Relaxed crystal structures

NaLi2TaSe4 (P-42m), relaxed in r2SCAN+rVV10:
{"group": "P-42m", "cell": {"a": 6.219, "c": 7.003}, "sites": [["Na", "1a", 0, 0, 0], ["Li", "2f", 0.5, 0, 0.5], ["Ta", "1c", 0, 0, 0.5], ["Se", "4n", 0.2256, 0.2256, 0.307]]}

Li3TaO4 (C2/m), relaxed in r2SCAN+rVV10:
{"group": "C2/m", "cell": {"a": 9.5, "b": 4.029, "c": 8.558, "beta": 117.71}, "sites": [["Ta", "4i", 0.1282, 0, 0.2059], ["Li", "4i", 0.1417, 0.5, 0.9331], ["Li", "4i", 0.3797, 0.5, 0.3407], ["Li", "4i", 0.1006, 0.5, 0.4352], ["O", "4i", 0.1214, 0.5, 0.1951], ["O", "4i", 0.1145, 0, 0.9543], ["O", "4i", 0.3538, 0, 0.3068], ["O", "4i", 0.1106, 0, 0.4161]]}

Li3TaO4 (I4/mmm), relaxed in r2SCAN+rVV10:
{"group": "I4/mmm", "cell": {"a": 4.083, "c": 8.427}, "sites": [["Ta", "2a", 0, 0, 0], ["Li", "2b", 0, 0, 0.5], ["Li", "4d", 0, 0.5, 0.25], ["O", "4c", 0, 0.5, 0], ["O", "4e", 0, 0, 0.2275]]}

Li13Ta4O16F (I4/m), relaxed in r2SCAN+rVV10:
{"group": "I4/m", "cell": {"a": 12.12, "c": 4.058}, "sites": [["Ta", "8h", 0.059, 0.2391, 0], ["Li", "2a", 0, 0, 0], ["Li", "8h", 0.1434, 0.0869, 0.5], ["Li", "8h", 0.2104, 0.3245, 0.5], ["Li", "8h", 0.391, 0.0309, 0.5], ["O", "8h", 0.0557, 0.2288, 0.5], ["O", "8h", 0.1436, 0.087, 0], ["O", "8h", 0.1941, 0.3128, 0], ["O", "8h", 0.3704, 0.0248, 0], ["F", "2b", 0, 0, 0.5]]}

Li3CdTaO5 (P-1), relaxed in r2SCAN+rVV10:
{"group": "P-1", "cell": {"a": 5.328, "b": 8.054, "c": 5.357, "alpha": 102, "beta": 102.89, "gamma": 105.27}, "sites": [["Ta", "2i", 0.2078, 0.1937, 0.5868], ["Cd", "2i", 0.3828, 0.4029, 0.1904], ["Li", "1a", 0, 0, 0], ["Li", "1g", 0, 0.5, 0.5], ["Li", "2i", 0.6243, 0.1135, 0.2526], ["Li", "2i", 0.7859, 0.2568, 0.8691], ["O", "2i", 0.8462, 0.0527, 0.6382], ["O", "2i", 0.4047, 0.1465, 0.9087], ["O", "2i", 0.0026, 0.2358, 0.2579], ["O", "2i", 0.5617, 0.3116, 0.5417], ["O", "2i", 0.1737, 0.4176, 0.7932]]}

Li11Ta3O12F2 (C2/m), relaxed in r2SCAN+rVV10:
{"group": "C2/m", "cell": {"a": 14.909, "b": 4.056, "c": 9.203, "beta": 119.17}, "sites": [["Ta", "2a", 0, 0, 0], ["Ta", "4i", 0.8539, 0, 0.2881], ["Li", "2d", 0, 0.5, 0.5], ["Li", "4i", 0.9336, 0.5, 0.1495], ["Li", "4i", 0.1467, 0.5, 0.2254], ["Li", "4i", 0.7745, 0.5, 0.433], ["Li", "4i", 0.7113, 0.5, 0.0686], ["Li", "4i", 0.0776, 0, 0.3566], ["O", "2b", 0, 0.5, 0], ["O", "2c", 0, 0, 0.5], ["O", "4i", 0.8645, 0.5, 0.2888], ["O", "4i", 0.9321, 0, 0.1444], ["O", "4i", 0.133, 0, 0.1989], ["O", "4i", 0.7922, 0, 0.4239], ["O", "4i", 0.7297, 0, 0.0899], ["F", "4i", 0.0743, 0.5, 0.3584]]}

Li12MgTa4O17 (I4/m), relaxed in r2SCAN+rVV10:
{"group": "I4/m", "cell": {"a": 12.271, "c": 4.037}, "sites": [["Ta", "8h", 0.0592, 0.242, 0], ["Mg", "2a", 0, 0, 0], ["Li", "8h", 0.1334, 0.0812, 0.5], ["Li", "8h", 0.2129, 0.3247, 0.5], ["Li", "8h", 0.3903, 0.0315, 0.5], ["O", "8h", 0.0553, 0.2318, 0.5], ["O", "8h", 0.1439, 0.088, 0], ["O", "8h", 0.1927, 0.3121, 0], ["O", "8h", 0.3705, 0.0242, 0], ["O", "2b", 0, 0, 0.5]]}

Li4TaO4F (C2/m), relaxed in r2SCAN+rVV10:
{"group": "C2/m", "cell": {"a": 14.903, "b": 4.051, "c": 11.661, "beta": 100.86}, "sites": [["Ta", "2a", 0, 0, 0], ["Ta", "2c", 0, 0, 0.5], ["Ta", "4i", 0.7975, 0, 0.2022], ["Li", "4i", 0.9078, 0.5, 0.1096], ["Li", "4i", 0.9028, 0.5, 0.3521], ["Li", "4i", 0.1035, 0.5, 0.1583], ["Li", "4i", 0.1092, 0.5, 0.3961], ["Li", "4i", 0.6901, 0.5, 0.3097], ["Li", "4i", 0.6971, 0.5, 0.0479], ["Li", "4i", 0.0109, 0, 0.2533], ["Li", "4i", 0.2027, 0, 0.542], ["O", "2b", 0, 0.5, 0], ["O", "2d", 0, 0.5, 0.5], ["O", "4i", 0.8097, 0.5, 0.2044], ["O", "4i", 0.9043, 0, 0.102], ["O", "4i", 0.9048, 0, 0.352], ["O", "4i", 0.0943, 0, 0.1391], ["O", "4i", 0.0956, 0, 0.4077], ["O", "4i", 0.7104, 0, 0.2985], ["O", "4i", 0.7129, 0, 0.0639], ["F", "4i", 0.0047, 0.5, 0.2516], ["F", "4i", 0.2014, 0.5, 0.5485]]}

Li11Ta3O12F2 (C2/m), relaxed in r2SCAN+rVV10:
{"group": "C2/m", "cell": {"a": 9.437, "b": 4.026, "c": 26.592, "beta": 99.15}, "sites": [["Ta", "4i", 0.0686, 0, 0.0595], ["Ta", "4i", 0.7809, 0, 0.348], ["Ta", "4i", 0.641, 0, 0.2295], ["Li", "4i", 0.1605, 0.5, 0.9808], ["Li", "4i", 0.8704, 0.5, 0.2697], ["Li", "4i", 0.5514, 0.5, 0.3079], ["Li", "4i", 0.2811, 0.5, 0.0984], ["Li", "4i", 0.9961, 0.5, 0.3857], ["Li", "4i", 0.4282, 0.5, 0.1907], ["Li", "4i", 0.9755, 0.5, 0.126], ["Li", "4i", 0.6885, 0.5, 0.4162], ["Li", "4i", 0.7339, 0.5, 0.1629], ["Li", "4i", 0.9239, 0, 0.4515], ["Li", "4i", 0.6412, 0, 0.4826], ["O", "4i", 0.065, 0.5, 0.0562], ["O", "4i", 0.7763, 0.5, 0.3445], ["O", "4i", 0.6444, 0.5, 0.2328], ["O", "4i", 0.1284, 0, 0.9868], ["O", "4i", 0.8387, 0, 0.2753], ["O", "4i", 0.5823, 0, 0.3024], ["O", "4i", 0.2659, 0, 0.0886], ["O", "4i", 0.9777, 0, 0.3768], ["O", "4i", 0.4436, 0, 0.2003], ["O", "4i", 0.9906, 0, 0.1204], ["O", "4i", 0.7062, 0, 0.41], ["O", "4i", 0.7186, 0, 0.1685], ["F", "4i", 0.9284, 0.5, 0.4511], ["F", "4i", 0.6412, 0.5, 0.4832]]}

Li11Ta3O12F2 (P1), relaxed in r2SCAN+rVV10:
{"group": "P1", "cell": {"a": 5.9, "b": 6.568, "c": 7.196, "alpha": 68.84, "beta": 90.35, "gamma": 77}, "sites": [["Ta", "1a", 0.035, 0, 0], ["Ta", "1a", 0.7843, 0.8267, 0.723], ["Ta", "1a", 0.7013, 0.1613, 0.2804], ["Li", "1a", 0.9316, 0.3018, 0.5745], ["Li", "1a", 0.8702, 0.5714, 0.1638], ["Li", "1a", 0.6343, 0.4238, 0.8404], ["Li", "1a", 0.5663, 0.6949, 0.4074], ["Li", "1a", 0.5118, -0.0056, 0.0003], ["Li", "1a", 0.4114, 0.2895, 0.5851], ["Li", "1a", 0.3789, 0.5761, 0.1288], ["Li", "1a", 0.2874, 0.8587, 0.6962], ["Li", "1a", 0.2161, 0.143, 0.3029], ["Li", "1a", 0.1762, 0.4233, 0.8651], ["Li", "1a", 0.084, 0.6993, 0.4307], ["O", "1a", -0.0209, -0.0059, 0.5022], ["O", "1a", 0.9336, 0.2634, 0.084], ["O", "1a", 0.8635, 0.5753, 0.6497], ["O", "1a", 0.8011, 0.8771, 0.2059], ["O", "1a", 0.741, 0.115, 0.796], ["O", "1a", 0.6564, 0.4185, 0.3487], ["O", "1a", 0.5791, 0.7173, 0.9098], ["O", "1a", 0.5208, -0.0011, 0.4995], ["O", "1a", 0.4434, 0.2788, 0.0848], ["O", "1a", 0.283, 0.8499, 0.2044], ["O", "1a", 0.212, 0.1406, 0.798], ["O", "1a", 0.0652, 0.7252, 0.924], ["F", "1a", 0.3627, 0.565, 0.6404], ["F", "1a", 0.1461, 0.4206, 0.3661]]}
